Relaxed structures: amorphous SiO2/HfO2 with an oxide layer of 75% Yb and 25% Nd

Each slab has the added oxide between SiO2 below and HfO2 above. Learned potentials melted, quenched and relaxed it. DFT then relaxed only its middle, for up to 12 steps.

A slab (Hf24Nd2O108Si24Yb6), relaxed in r2SCAN:
164
Lattice="10.5 0 0 0 10.5 0 0 0 29" pbc="T T F"
O 7.549 8.555 5.328
O 9.002 6.321 5.509
O 10.416 8.448 5.464
O 5.518 10.246 5.672
O 6.22 2.295 5.859
Si 8.935 7.883 5.869
O 3.552 1.296 5.969
O 8.865 1.651 6.052
O 2.024 6.709 6.121
O 2.268 9.375 6.081
O 0.997 1.225 6.198
Si 5.123 1.172 6.349
O 8.237 4.099 6.319
O 0.493 4.634 6.267
Si 1.264 8.144 6.368
Si 6.49 9.203 6.407
Si 9.44 5.14 6.537
Si 2.34 0.419 6.603
Si 7.66 2.62 6.571
Si 10.136 1.412 7.022
Si 1.809 5.321 6.988
O 3.163 4.462 7.29
O 5.609 8.139 7.262
O 8.773 8.165 7.477
O 7.305 10.165 7.455
O 9.89 0.076 7.901
O 0.75 8.021 7.917
O 5.156 1.197 7.987
O 9.471 5.821 8.015
O 10.246 2.674 8.051
O 2.434 0.303 8.213
O 7.465 2.416 8.175
Si 8.641 9.618 8.179
O 1.423 5.681 8.541
O 5.323 3.706 8.687
Si 4.047 4.688 8.682
O 4.529 6.225 8.693
Si 0.167 6.698 8.713
Si 5.025 7.752 8.738
Si 6.013 2.256 8.884
O 3.753 8.69 9.154
Si 2.672 9.867 9.516
Si 10.223 2.74 9.688
O 8.883 9.375 9.767
O 1.326 2.81 9.91
O 6.069 7.851 10.027
O 3.34 4.495 10.132
O 1.22 9.468 10.123
O 9.493 4.089 10.245
O 10.32 7.245 10.163
O 6.317 1.741 10.341
Si 10.253 8.856 10.552
O 3.431 0.217 10.702
O 9.725 1.556 10.741
Si 2.07 3.834 10.878
O 1.068 4.965 11.496
Si 9.952 4.674 11.733
Si 5.849 7.68 11.657
Si 6.329 1.859 11.933
O 4.549 8.661 12.028
O 2.707 3.04 12.11
O 10.029 9.008 12.11
Si 4.103 10.206 12.079
O 5.396 6.216 12.191
O 5.516 0.503 12.4
Si 9.446 1.779 12.365
O 9.108 5.816 12.394
O 7.827 1.485 12.549
O 5.731 3.173 12.51
O 9.914 3.311 12.681
O 6.971 8.104 12.8
Yb 4.186 4.489 12.942
O 3.14 0.014 13.351
O 10.291 0.984 13.51
Yb 9.451 7.58 13.455
Yb 1.926 1.793 13.722
O 3.438 6.485 13.955
Yb 5.495 6.81 14.336
O 0.738 6.942 14.346
Nd 6.929 10.3 14.304
O 3.274 3.213 14.515
O 5.496 4.715 14.842
Si 2.183 6.719 14.982
O 8.752 8.952 15.07
O 5.154 1.163 15.253
O 5.52 8.727 15.275
Yb 3.755 9.988 15.442
Yb 9.953 0.125 15.668
O 1.831 0.947 15.706
O 8.11 1.223 15.697
Hf 4.794 3.056 15.704
O 2.546 8.105 15.879
O 2.351 5.437 15.99
O 3.448 2.988 17.329
Nd 7.499 8.309 17.326
O 8.762 6.29 17.427
O 6.066 3.144 17.468
O 6.071 6.349 17.473
O 0.787 10.055 17.55
O 3.374 10.131 17.549
O 8.809 10.243 17.511
O 0.873 3.034 17.596
O 8.613 3.184 17.598
O 6.15 10.307 17.575
Hf 7.555 1.37 17.697
Hf 2.114 1.338 17.795
Hf 2.042 4.714 17.76
O 1.094 6.62 17.828
Hf 2.033 8.426 17.866
Hf 7.509 4.821 17.986
O 3.696 4.975 18.906
O 3.682 8.074 18.892
Hf 4.785 3.052 19.087
Hf 9.991 3.081 19.135
Hf 4.986 6.587 19.134
Hf 10.004 6.555 19.098
Hf 4.877 10.13 19.052
O 8.965 8.285 19.171
Hf 9.976 10.073 19.162
O 3.63 1.382 19.253
O 8.864 1.362 19.333
O 0.916 1.304 19.513
O 6.138 1.428 19.528
O 0.899 4.764 19.542
O 8.861 4.846 19.492
O 6.117 8.356 19.528
O 6.179 4.79 19.591
O 0.948 8.46 19.607
O 5.004 3.1 21.218
O 10.256 3.103 21.208
O 5.005 6.597 21.217
O 10.257 6.595 21.207
O 5.009 10.097 21.215
O 10.26 10.095 21.207
O 2.284 3.091 21.409
O 7.531 3.096 21.412
O 2.284 6.591 21.411
O 7.533 6.594 21.413
O 2.286 10.092 21.406
O 7.534 10.094 21.408
Hf 1.174 1.341 21.691
Hf 6.421 1.344 21.701
Hf 1.17 4.842 21.694
Hf 6.419 4.845 21.703
Hf 1.173 8.341 21.692
Hf 6.422 8.345 21.701
Hf 3.754 3.09 22.802
Hf 9.009 3.095 22.795
Hf 3.756 6.59 22.802
Hf 9.01 6.593 22.796
Hf 3.756 10.091 22.799
Hf 9.01 10.093 22.793
O 2.609 1.339 23.223
O 5.052 1.344 23.173
O 7.864 1.344 23.222
O 10.304 1.347 23.161
O 2.608 4.839 23.224
O 5.049 4.845 23.176
O 7.862 4.844 23.226
O 10.302 4.847 23.168
O 2.609 8.343 23.223
O 5.051 8.343 23.172
O 7.863 8.346 23.224
O 10.304 8.343 23.163

A slab (Hf24Nd2O108Si24Yb6), relaxed in r2SCAN:
164
Lattice="10.5 0 0 0 10.5 0 0 0 29" pbc="T T F"
O 5.884 4.93 5.183
O 6.747 2.186 5.269
O 7.482 9.965 5.335
O 4.007 6.961 5.468
O 6.456 7.503 5.481
O 4.28 2.982 5.632
O 2.08 8.963 5.675
O 2.395 1.121 5.751
Si 5.82 3.424 5.839
O 1.711 3.65 5.835
O 1.597 6.34 5.805
Si 5.43 6.338 5.91
Si 7.099 0.85 6.136
Si 7.484 8.54 6.147
Si 2.645 7.499 6.157
O 8.898 7.745 6.194
Si 2.865 2.581 6.272
O 9.919 5.189 6.254
Si 1.023 4.974 6.446
Si 1.762 10.338 6.506
O 0.201 0.15 6.835
O 5.765 0.5 7.035
Si 9.241 6.435 7.084
O 8.332 1.097 7.155
O 6.34 3.605 7.38
O 5.428 6.012 7.526
O 7.07 8.876 7.695
O 7.943 5.783 7.775
O 2.886 7.628 7.761
O 3.097 2.569 7.871
O 2.472 10.2 7.949
Si 9.657 0.679 7.966
O 1.308 4.886 8.048
Si 6.574 5.019 8.162
O 10.321 6.966 8.205
Si 6.027 9.979 8.286
Si 3.154 8.936 8.683
O 10.076 2.051 8.76
Si 2.451 3.846 8.777
O 4.735 9.194 8.813
O 9.416 10.044 9.062
O 3.658 4.643 9.482
O 6.265 4.797 9.725
O 6.624 10.453 9.726
Si 9.751 7.167 9.77
O 1.756 2.999 9.967
Si 0.451 2.114 10.138
O 8.282 7.658 10.23
O 2.672 8.748 10.186
O 10.08 5.649 10.316
O 0.217 8.337 10.45
Si 4.897 4.347 10.531
Si 10.114 9.842 10.513
O 0.694 0.589 10.648
O 4.944 2.849 11.082
O 10.097 2.967 11.235
Yb 7.137 9.158 11.26
Si 9.833 4.589 11.477
Si 2.807 8.397 11.741
O 9.056 10.084 11.725
O 4.697 5.418 11.766
O 4.456 8.13 11.923
O 8.35 4.452 12.014
O 2.187 6.962 12.23
Nd 4.016 1.255 12.364
O 2.223 9.627 12.605
O 0.357 5.115 12.676
Si 4.924 6.717 12.66
O 6.492 0.161 12.822
Nd 8.244 1.85 12.834
O 2.386 2.476 12.865
O 6.502 6.948 13.059
Si 0.92 6.598 13.198
O 10.481 7.885 13.242
O 6.748 3.417 13.79
Yb 7.881 5.198 13.882
Hf 0.476 9.798 13.905
O 10.108 1.053 14.037
O 4.235 6.731 14.157
Yb 1.661 3.629 14.271
O 4.857 1.597 14.62
O 1.317 6.063 14.708
O 7.417 8.743 14.786
Hf 6.228 0.155 14.873
O 9.644 3.908 14.948
O 7.737 1.376 15.181
O 3.598 4.23 15.164
Hf 5.905 7.355 15.218
O 4.784 9.158 15.217
O 1.938 10.198 15.159
Hf 5.428 3.482 15.258
O 8.992 6.597 15.301
O 6.329 5.424 15.374
O 9.926 9.134 15.572
Si 8.672 8.172 15.683
O 1.401 2.274 15.884
Yb 3.051 6.138 16.029
Yb 9.534 1.919 16.163
Si 1.808 0.787 16.316
Hf 10.181 5.228 16.37
O 4.846 7.229 16.933
O 6.067 10.452 16.979
O 1.532 4.994 17.051
O 7.808 7.925 17.082
Hf 4.17 9.129 17.143
O 3.132 0.563 17.238
O 6.011 3.403 17.152
O 0.533 0.491 17.298
O 2.384 7.971 17.353
O 9.789 3.663 17.601
O 9.953 6.469 18.139
O 8.688 0.742 18.258
Hf 6.75 0.374 18.747
Yb 0.943 4.021 18.89
Hf 8.234 7.425 18.913
Hf 1.108 7.597 18.86
Hf 6.031 3.818 19.024
O 4.657 9.907 18.956
Hf 10.377 0.179 19.114
O 9.857 8.78 19.08
Hf 3.39 0.904 19.23
O 4.444 2.502 19.201
O 7.158 5.705 19.425
O 1.611 2.018 19.477
O 7.27 9.146 19.546
O 1.772 9.524 19.529
O 7.093 2.302 19.555
O 1.8 5.871 19.579
O 0.473 0.534 21.161
O 5.724 0.532 21.163
O 0.469 4.022 21.171
O 5.72 4.021 21.165
O 0.471 7.52 21.161
O 5.722 7.522 21.159
O 2.993 7.518 21.349
O 2.997 0.525 21.352
O 8.247 0.528 21.359
O 2.994 4.021 21.365
O 8.245 4.025 21.368
O 8.244 7.526 21.356
Hf 7.129 5.774 21.648
Hf 1.881 9.272 21.638
Hf 7.132 9.276 21.646
Hf 1.877 2.272 21.651
Hf 7.129 2.276 21.653
Hf 1.877 5.769 21.65
Hf 4.463 0.521 22.742
Hf 9.717 0.526 22.746
Hf 4.465 4.019 22.748
Hf 4.462 7.519 22.738
Hf 9.713 7.525 22.743
Hf 9.713 4.024 22.754
O 0.505 2.271 23.125
O 5.753 2.273 23.122
O 0.504 5.776 23.122
O 5.753 5.773 23.114
O 0.505 9.276 23.105
O 5.753 9.273 23.11
O 3.314 2.267 23.177
O 8.565 2.274 23.182
O 3.315 5.774 23.174
O 8.563 5.78 23.176
O 3.314 9.27 23.163
O 8.566 9.275 23.174

A slab (Hf24Nd2O108Si24Yb6), relaxed in r2SCAN:
164
Lattice="10.5 0 0 0 10.5 0 0 0 29" pbc="T T F"
O 0.84 8.941 5.055
O 9.098 7.178 5.298
O 3.725 9.862 5.318
O 5.346 7.885 5.374
O 6.382 10.398 5.509
O 1.665 0.791 5.622
O 8.989 4.465 5.56
O 8.192 1.866 5.715
O 2.261 3.598 5.786
O 4.191 5.452 5.751
O 6.791 5.821 5.775
Si 9.937 8.491 5.834
Si 2.143 9.735 5.759
Si 5.168 9.394 5.942
O 8.937 9.77 5.924
Si 8.383 5.905 6.044
Si 7.77 0.373 6.223
Si 5.375 6.476 6.173
Si 1.586 2.216 6.384
Si 9.028 3.075 6.412
O 0.037 2.566 6.59
Si 2.922 4.879 6.578
O 1.899 6.135 6.817
O 2.336 8.826 7.12
O 10.449 7.977 7.289
Si 1.474 7.513 7.597
O 5.347 9.317 7.571
O 8.534 5.994 7.669
O 7.542 0.557 7.818
O 2.355 1.893 7.771
O 5.153 6.781 7.77
O 8.458 3.424 7.91
O 3.437 4.273 8.009
Si 5.214 8.133 8.685
Si 2.932 2.97 8.824
Si 8.52 4.809 8.78
O 4.306 2.159 9.164
O 1.72 7.385 9.171
Si 7.919 0.832 9.385
O 9.507 1.092 9.65
O 6.57 7.916 9.644
O 7.132 4.933 9.652
O 6.948 2.087 9.78
O 9.764 4.694 9.751
O 1.984 3.12 10.05
O 4.321 8.339 10.104
Si 5.422 2.173 10.284
Yb 10.493 2.877 10.353
O 10.015 7.997 10.563
O 7.652 10.275 10.616
Si 1.085 7.664 10.655
Si 6.309 4.826 11.017
Si 5.628 7.695 10.96
O 5.287 3.575 11.087
O 5.109 0.925 11.268
O 5.39 6.144 11.274
Yb 9.713 9.846 11.349
O 1.621 9.044 11.412
O 1.561 6.335 11.472
O 0.593 1.244 11.944
Nd 3.056 0.174 12.087
O 0.842 3.857 12.287
O 7.264 4.67 12.3
O 5.985 8.373 12.424
Yb 6.668 0.213 12.593
Si 1.339 5.398 12.759
O 8.362 9.037 12.949
O 8.04 1.751 12.975
Si 1.014 2.395 13.038
O 2.564 2.071 13.325
O 0.062 5.989 13.582
Si 7.223 8.118 13.636
O 2.659 5.27 13.686
O 4.742 0.365 13.803
Si 7.024 4.915 13.887
O 7.341 6.548 14.047
Si 8.769 2.434 14.245
O 10.397 2.439 14.188
O 5.534 4.552 14.481
Yb 4.298 2.448 14.624
O 8.159 3.945 14.565
O 6.745 8.938 14.957
Yb 3.795 6.023 15.324
Hf 0.139 6.283 15.493
O 8.486 1.545 15.553
O 10.287 8.269 15.746
O 1.988 7.034 15.824
O 2.776 9.914 15.931
Yb 4.89 9.896 15.923
O 5.586 1.512 16.025
O 2.733 2.472 15.968
O 0.845 4.479 16.026
O 4.572 7.69 16.47
Si 2.06 3.674 16.736
O 9.018 5.888 16.754
Hf 1.543 8.776 16.806
Nd 8.448 8.556 16.914
Hf 7.269 1.823 17.026
O 3.41 4.682 17.013
O 7.444 0.021 17.702
O 0.015 9.707 17.91
O 1.148 3.31 18.078
Hf 9.83 4.68 18.111
O 6.174 3.206 18.229
O 0.6 6.27 18.202
O 8.686 2.877 18.281
O 5.217 9.658 18.271
O 6.005 6.315 18.356
Hf 4.524 7.826 18.463
O 2.519 8.239 18.535
Hf 4.705 4.542 18.75
O 8.192 8.307 19.278
O 3.574 3.142 19.485
O 3.589 6.122 19.462
O 8.54 5.056 19.627
Hf 6.771 10.043 19.672
Hf 1.662 6.708 19.761
Hf 10.172 10.056 19.784
O 8.542 0.583 19.947
Hf 7.358 3.017 19.871
Hf 7.252 6.587 19.889
Hf 1.745 2.93 19.954
O 0.75 1.197 20.304
O 6.113 1.357 20.307
O 0.851 4.71 20.325
O 5.821 8.173 20.33
O 6.043 4.646 20.378
O 0.485 8.245 20.416
O 1.938 2.981 22.005
O 7.187 2.992 21.997
O 1.94 6.487 22.004
O 7.19 6.478 21.997
O 1.936 9.983 22.005
O 7.184 9.98 21.996
O 4.66 2.985 22.192
O 9.913 2.985 22.191
O 4.663 6.484 22.189
O 9.915 6.486 22.196
O 4.659 9.985 22.192
O 9.91 9.985 22.191
Hf 0.53 1.235 22.487
Hf 5.776 1.235 22.48
Hf 0.532 4.735 22.487
Hf 5.783 4.734 22.482
Hf 0.532 8.236 22.489
Hf 5.779 8.235 22.479
Hf 3.198 2.983 23.587
Hf 8.445 2.984 23.581
Hf 3.2 6.483 23.585
Hf 8.445 6.482 23.583
Hf 3.195 9.983 23.588
Hf 8.443 9.983 23.58
O 7.153 1.236 23.945
O 7.154 8.232 23.949
O 1.904 1.233 23.959
O 4.346 1.234 24.012
O 9.593 1.234 24.009
O 1.909 4.736 23.957
O 4.351 4.734 24.01
O 7.156 4.736 23.958
O 9.598 4.732 24.011
O 1.906 8.236 23.96
O 4.349 8.233 24.008
O 9.595 8.236 24.012

A slab (Hf24Nd2O108Si24Yb6), relaxed in r2SCAN:
164
Lattice="10.5 0 0 0 10.5 0 0 0 29" pbc="T T F"
O 9.739 0.756 5.07
O 1.187 9.284 5.199
O 9.006 8.667 5.398
O 8.738 3.546 5.497
O 8.251 6.157 5.481
Si 10.173 9.781 5.656
O 3.973 8.956 5.799
O 6.047 0.08 5.915
O 2.245 6.961 5.856
Si 9.345 2.083 5.98
O 5.645 2.652 6.006
O 3.972 4.904 6.006
O 6.487 8.022 6.068
Si 2.411 8.58 6.071
Si 8.047 7.609 6.195
Si 8.325 4.835 6.418
O 3.032 2.526 6.524
Si 5.438 9.182 6.474
O 0.265 2.458 6.646
Si 4.377 3.445 6.638
Si 6.451 1.424 6.718
O 8.058 1.578 6.841
Si 2.793 5.747 6.785
Si 1.647 2.975 7.279
O 1.712 4.614 7.257
O 6.914 4.845 7.265
O 10.213 9.863 7.277
O 9.506 5.06 7.531
O 2.159 9.079 7.607
O 8.411 7.379 7.804
O 3.34 6.514 8.097
O 5.422 9.258 8.117
O 4.755 3.789 8.198
O 0.404 7.352 8.2
Si 0.667 8.96 8.221
O 5.941 1.275 8.251
Si 9.608 6.411 8.429
Si 6.05 4.673 8.646
O 1.731 2.239 8.708
Si 5.154 0.062 9.021
O 3.586 0.456 9.216
O 5.294 5.868 9.508
O 0.915 10.071 9.484
Si 2.059 0.867 9.561
Si 3.778 6.476 9.626
O 6.945 3.908 9.734
O 10.002 6.029 9.983
O 2.433 5.709 10.267
O 3.889 7.924 10.308
O 5.899 10.322 10.405
O 8.245 0.93 10.607
Si 0.925 5.528 10.815
O 1.84 1.168 11.157
O 0.442 4.055 11.222
Yb 6.659 2.493 11.251
Si 7.261 10.339 11.332
Yb 10.105 0.038 11.634
O 8.275 9.123 11.645
Si 4.09 8.448 11.862
O 3.62 9.991 11.919
O 0.78 6.306 12.283
Si 2.94 0.844 12.418
O 4.114 2.004 12.406
Hf 9.342 4.408 12.424
O 5.544 8.215 12.407
O 8.265 2.876 12.463
O 0.605 8.934 12.461
O 6.707 0.641 12.631
O 2.975 7.611 12.678
O 7.728 5.575 12.841
O 5.799 3.793 13.047
Si 1.408 7.716 13.047
O 3.237 4.321 13.29
O 9.879 0.977 13.452
Nd 7.432 7.914 13.517
Si 4.308 3.196 13.553
O 2.137 0.789 13.774
Si 6.767 4.806 13.971
O 10.157 4.398 14.127
Yb 1.618 5.061 14.244
Yb 7.862 1.379 14.336
O 1.403 7.244 14.59
O 5.995 5.995 14.772
O 8.012 9.674 14.811
O 7.631 3.911 14.983
Hf 0.528 0.979 15.057
O 4.48 2.706 15.062
O 8.83 6.969 15.315
O 1.449 2.819 15.628
O 0.15 9.743 15.845
O 9.33 1.714 15.985
O 6.645 1.34 16.116
Yb 9.238 5.005 16.12
O 1.336 5.329 16.325
Hf 8.892 8.712 16.333
Hf 5.812 6.233 16.836
Yb 1.86 7.559 16.805
Hf 5.253 2.442 16.91
Si 1.501 3.8 16.918
O 6.936 7.851 17.127
O 3.96 6.775 17.235
O 5.476 4.343 17.395
O 2.754 9.368 17.498
Hf 8.202 1.252 17.578
O 7.812 5.273 17.588
O 10.263 7.857 17.624
O 2.891 3.608 17.713
O 0.092 3.695 17.742
O 7.899 9.86 17.864
O 4.348 1.37 18.402
O 6.897 2.528 18.385
O 9.579 1.266 18.977
O 1.633 6.75 18.97
Hf 6.931 4.396 19.122
O 6.094 6.469 19.117
Hf 6.886 8.402 19.1
Hf 3.214 10.215 19.084
O 1.963 1.349 19.465
Hf 3.302 2.804 19.518
Hf 0.183 7.97 19.543
Hf 10.454 2.825 19.584
Nd 3.745 6.353 19.611
O 5.058 9.166 19.767
O 8.763 3.95 19.994
O 4.961 4.087 20.008
O 8.696 8.565 19.975
O 1.635 9.223 20.036
O 1.72 3.938 20.082
O 3.434 2.568 21.648
O 10.409 2.567 21.645
O 3.443 7.819 21.641
O 6.933 7.817 21.646
O 10.424 7.818 21.644
O 6.922 2.565 21.651
O 3.432 5.094 21.844
O 6.928 5.096 21.849
O 10.426 5.093 21.843
O 3.429 10.347 21.835
O 6.928 10.347 21.843
O 10.425 10.346 21.837
Hf 1.676 3.987 22.128
Hf 5.179 3.982 22.137
Hf 8.673 3.981 22.134
Hf 1.678 9.236 22.121
Hf 5.18 9.232 22.125
Hf 8.675 9.232 22.127
Hf 3.426 1.317 23.229
Hf 6.924 1.318 23.236
Hf 10.421 1.319 23.229
Hf 3.434 6.572 23.229
Hf 6.932 6.572 23.236
Hf 10.43 6.57 23.23
O 1.674 0.177 23.646
O 1.668 2.617 23.596
O 5.173 2.615 23.614
O 8.667 2.615 23.612
O 1.685 7.87 23.593
O 5.184 7.869 23.604
O 8.68 7.868 23.607
O 5.171 0.172 23.652
O 8.676 0.172 23.654
O 1.68 5.431 23.652
O 5.179 5.427 23.661
O 8.683 5.425 23.658

A slab (Hf24Nd2O108Si24Yb6), relaxed in r2SCAN:
164
Lattice="10.5 0 0 0 10.5 0 0 0 29" pbc="T T F"
O 0.157 7.94 5.325
O 8.508 2.124 5.357
O 2.84 7.321 5.407
O 8 7.351 5.368
O 0.565 1.267 5.512
O 2.162 9.77 5.521
O 5.884 2.443 5.597
O 5.411 6.386 5.572
O 3.276 1.653 5.728
O 7.429 4.682 5.725
O 9.048 9.944 5.723
Si 1.643 8.293 5.904
Si 9.534 1 5.99
Si 7.337 3.072 6.031
Si 6.974 6.236 6.044
Si 9.2 8.319 5.974
Si 1.981 0.748 6.137
Si 3.934 6.487 6.266
Si 4.66 1.943 6.546
O 3.195 5.057 6.492
O 4.979 0.571 7.362
O 1.437 8.235 7.501
O 9.583 1.3 7.593
O 7.467 2.858 7.639
O 4.41 3.12 7.636
O 7.012 6.582 7.645
O 9.196 7.953 7.577
O 4.149 7.168 7.708
O 1.915 0.639 7.782
Si 3.121 4.091 7.779
O 1.792 3.168 7.911
O 7.395 0.229 8.209
Si 8.22 1.629 8.397
Si 5.835 0.018 8.615
Si 8.152 7.243 8.605
Si 1.863 1.843 8.874
O 5.48 8.998 8.966
O 3.138 4.976 9.108
Si 4.456 7.78 9.141
Si 1.53 8.323 9.085
O 8.653 6.002 9.511
O 3.05 8.376 9.644
O 0.815 6.962 9.663
O 7.91 8.408 9.72
O 0.56 1.662 9.808
O 3.106 1.95 9.947
O 0.837 9.511 9.923
O 5.674 0.967 9.955
O 8.167 1.794 10.011
O 9.847 3.853 10.105
O 4.903 6.537 10.104
Si 3.76 5.451 10.511
Si 9.084 5.101 10.749
Si 6.95 1.19 10.94
Si 0.156 2.726 10.963
Si 1.042 6.618 11.22
Si 3.069 2.8 11.349
O 4.147 4.079 11.302
Si 8.025 8.811 11.307
O 1.576 3.451 11.386
O 2.538 6.06 11.393
Si 0.587 9.473 11.537
O 7.233 10.24 11.61
O 7.898 4.652 11.738
O 9.496 9.397 11.711
O 10.256 5.771 11.758
O 1.15 7.987 12.124
O 6.822 2.197 12.205
O 7.625 7.578 12.189
O 9.937 2.282 12.296
O 1.204 0.114 12.418
O 4.597 7.377 12.621
O 3.357 2.174 12.798
Si 7.265 3.646 12.883
O 5.966 4.461 13.361
Yb 6.258 6.645 13.454
Yb 2.971 7.231 13.71
Nd 8.873 0.945 13.886
O 2.091 5.294 13.929
Yb 2.062 0.958 14.127
O 8.299 3.37 14.078
Yb 3.937 4.083 14.079
Nd 0.001 4.588 14.288
O 8.546 9.248 14.522
O 2.27 9.083 14.668
O 1.033 2.723 15.025
O 4.499 6.016 15.006
O 5.163 9.329 15.183
O 0.136 0.417 15.32
O 4.298 2.69 15.501
O 9.896 6.515 15.535
O 6.952 7.071 15.474
Yb 0.09 8.777 15.619
Hf 7.051 9.264 15.815
O 7.556 0.765 15.986
O 2.624 0.79 16.288
Hf 3.476 9.436 16.299
Hf 0.685 1.799 16.821
Hf 5.249 6.476 16.783
Hf 8.486 6.681 16.956
O 9.54 3.035 17.132
O 3.641 7.614 17.13
O 8.933 8.664 17.13
O 1.564 8.947 17.245
Hf 4.109 1.996 17.26
O 6.253 8.224 17.501
O 6.075 2.611 17.631
O 2.296 2.907 17.578
Hf 7.962 1.736 17.678
O 6.905 5.447 17.706
O 4.654 0.041 17.786
O 9.903 0.665 18.077
O 4.388 5.072 18.059
O 9.534 6.173 18.427
O 1.846 5.982 18.712
O 7.454 0.219 18.835
Hf 2.294 7.858 18.786
Hf 5.967 4.108 18.964
Yb 9.589 4.269 19.043
Hf 2.548 4.224 19.093
Hf 5.892 9.384 19.09
Hf 9.319 9.456 19.058
O 4.232 3.021 19.511
O 7.77 3.152 19.453
O 0.821 3.273 19.601
O 4.178 8.315 19.589
O 7.681 8.367 19.629
O 0.524 8.46 19.585
O 2.445 4.351 21.203
O 5.942 4.358 21.2
O 9.443 4.352 21.198
O 2.446 9.6 21.202
O 5.943 9.607 21.198
O 9.44 9.603 21.199
O 2.442 1.823 21.394
O 5.942 1.83 21.393
O 9.444 1.825 21.395
O 2.442 7.072 21.396
O 5.942 7.08 21.399
O 9.443 7.075 21.389
Hf 0.694 2.939 21.684
Hf 4.192 2.943 21.684
Hf 7.693 2.944 21.681
Hf 0.693 8.189 21.681
Hf 4.191 8.192 21.686
Hf 7.693 8.194 21.682
Hf 2.442 0.353 22.786
Hf 5.942 0.357 22.783
Hf 9.441 0.354 22.784
Hf 2.442 5.603 22.788
Hf 5.942 5.606 22.787
Hf 9.442 5.605 22.781
O 0.692 1.501 23.213
O 4.192 1.502 23.21
O 7.691 1.504 23.208
O 0.692 4.309 23.155
O 4.194 4.311 23.159
O 7.693 4.311 23.155
O 0.69 6.752 23.21
O 4.19 6.752 23.214
O 7.695 6.754 23.209
O 0.691 9.559 23.153
O 4.194 9.561 23.159
O 7.693 9.562 23.157

A slab (Hf24Nd2O108Si24Yb6), relaxed in r2SCAN:
164
Lattice="10.5 0 0 0 10.5 0 0 0 30" pbc="T T F"
O 2.934 7.616 5.497
O 2.021 5.082 5.651
O 2.283 10.496 5.865
O 10.009 3.853 6.016
O 4.697 5.555 6.055
Si 3.159 6.142 6.181
O 1.854 2.555 6.27
O 7.084 4.106 6.271
Si 1.091 3.98 6.449
Si 2.674 8.983 6.379
O 6.705 0.15 6.629
Si 2.622 1.268 6.849
O 4.266 1.364 6.837
O 9.384 10.019 6.826
Si 8.585 3.684 6.862
Si 6.032 5.204 6.945
O 4.204 9.258 6.956
Si 5.177 0.056 7.236
O 8.49 2.088 7.206
O 6.965 6.523 7.199
O 1.292 8.655 7.21
Si 8.154 0.487 7.357
O 9.471 7.399 7.429
Si 10.236 8.835 7.622
O 2.877 6.383 7.768
O 1.141 4.42 8.015
O 8.774 4.814 8.043
Si 8.352 6.4 8.061
O 2.164 1.002 8.409
O 5.543 4.683 8.419
Si 2.068 5.465 8.831
O 5.476 10.496 8.799
O 8.065 0.122 8.935
O 10.206 9.215 9.202
O 7.951 6.937 9.507
O 3.19 4.614 9.692
Si 4.843 4.978 9.846
O 1.19 6.311 9.887
Si 2.333 0.701 9.977
Si 9.151 10.151 10.061
O 4.939 6.556 10.201
O 3.877 0.967 10.449
Si 5.228 10.488 10.377
O 2.004 9.734 10.55
O 1.514 1.835 10.802
O 9.829 0.814 10.919
O 5.216 4.017 11.045
Si 8.263 7.507 10.975
O 5.132 8.979 10.965
O 8.4 9.103 11.042
O 6.328 0.774 11.245
Si 0.658 6.475 11.429
O 9.56 6.727 11.459
Si 5.343 7.454 11.502
Yb 3.379 3.169 11.697
O 6.952 7.136 11.868
Si 0.421 1.38 12.124
O 1.343 7.775 12.136
Si 1.909 9.29 12.139
O 0.893 5.209 12.362
Si 6.079 1.347 12.751
O 0.831 10.38 12.82
O 4.551 1.861 12.884
O 4.706 6.914 12.86
O 1.672 2.316 13.008
O 7.179 2.481 13.038
O 3.237 9.369 12.981
O 9.78 1.967 13.164
O 3.154 4.333 13.588
O 6.148 0.217 13.91
Si 8.5 2.531 13.99
Nd 6.845 5.811 14.139
Yb 10.416 5.249 14.248
Si 2.243 3.183 14.271
O 8.608 4.11 14.289
O 8.941 6.759 14.331
Yb 3.884 0.292 14.441
Yb 3.405 6.546 14.508
O 8.792 9.599 14.965
O 3.016 2.122 15.201
O 1.077 3.686 15.273
Yb 0.256 10.326 15.286
O 8.328 1.668 15.356
O 1.383 6.396 15.4
O 6.6 8.264 15.427
O 5.063 5.773 15.491
O 2.292 10.037 15.652
Hf 6.979 10.352 15.785
Hf 8.659 7.794 15.99
O 3.788 7.903 16.135
O 4.936 0.114 16.312
O 0.19 8.46 16.433
O 7.41 6.215 16.719
O 0.199 1.417 16.786
Si 0.831 6.981 16.821
Hf 5.57 7.197 16.909
Hf 1.948 2.537 16.986
O 9.868 6.341 17.24
O 3.724 3.577 17.274
O 7.962 9.28 17.303
Hf 3.376 9.549 17.333
O 6.92 1.312 17.386
Hf 8.795 1.9 17.505
O 2.899 1.066 17.899
O 1.872 6.665 18.027
Yb 4.956 1.912 18.123
O 8.647 3.716 18.102
O 5.078 8.75 18.321
O 1.385 3.813 18.403
O 4.884 6.272 18.613
Hf 8.506 5.584 18.742
O 2.012 9.191 18.743
Hf 3.539 4.86 18.765
O 9.213 0.538 18.912
O 7.436 7.331 19.088
Hf 8.528 9.16 19.165
O 4.945 3.748 19.622
Nd 0.869 0.472 19.879
O 4.825 1.004 19.945
Hf 1.579 7.543 19.892
O 10.31 8.572 19.862
O 10.08 5.614 20.105
Hf 5.611 7.818 20.105
Hf 0.673 3.86 20.272
O 2.432 5.546 20.341
O 7.065 9.637 20.346
O 2.207 2.341 20.469
O 7.623 4.982 20.528
O 3.417 8.255 20.586
O 9.92 2.393 20.65
Hf 5.941 4.251 21.324
Hf 5.903 0.442 21.423
O 5.034 6.184 21.364
O 6.786 2.428 21.621
O 7.41 7.416 21.757
O 1.871 0.197 21.967
O 5.398 8.889 21.968
O 9.882 0.172 22.09
O 1.506 4.053 22.092
O 1.725 7.313 22.107
Hf 3.082 2.061 22.229
Hf 8.721 5.741 22.346
O 9.768 7.531 22.345
Hf 8.688 1.918 22.381
O 4.131 3.879 22.381
Hf 3.025 5.674 22.406
Hf 3.313 9.098 22.415
O 9.377 3.837 22.586
O 7.381 0.334 22.75
O 4.309 0.521 22.653
Hf 8.384 9.04 22.752
O 6.812 5.253 23.126
Hf 5.939 7.117 23.205
O 3.943 7.264 23.467
Hf 0.689 0.27 23.68
Hf 0.513 3.885 23.786
Hf 0.628 7.423 23.805
O 1.901 2.102 23.892
O 1.982 9.149 24.046
O 9.897 1.92 24.074
O 1.894 5.528 24.115
O 9.918 5.711 24.127
O 7.214 8.244 24.157
O 9.955 9.181 24.23
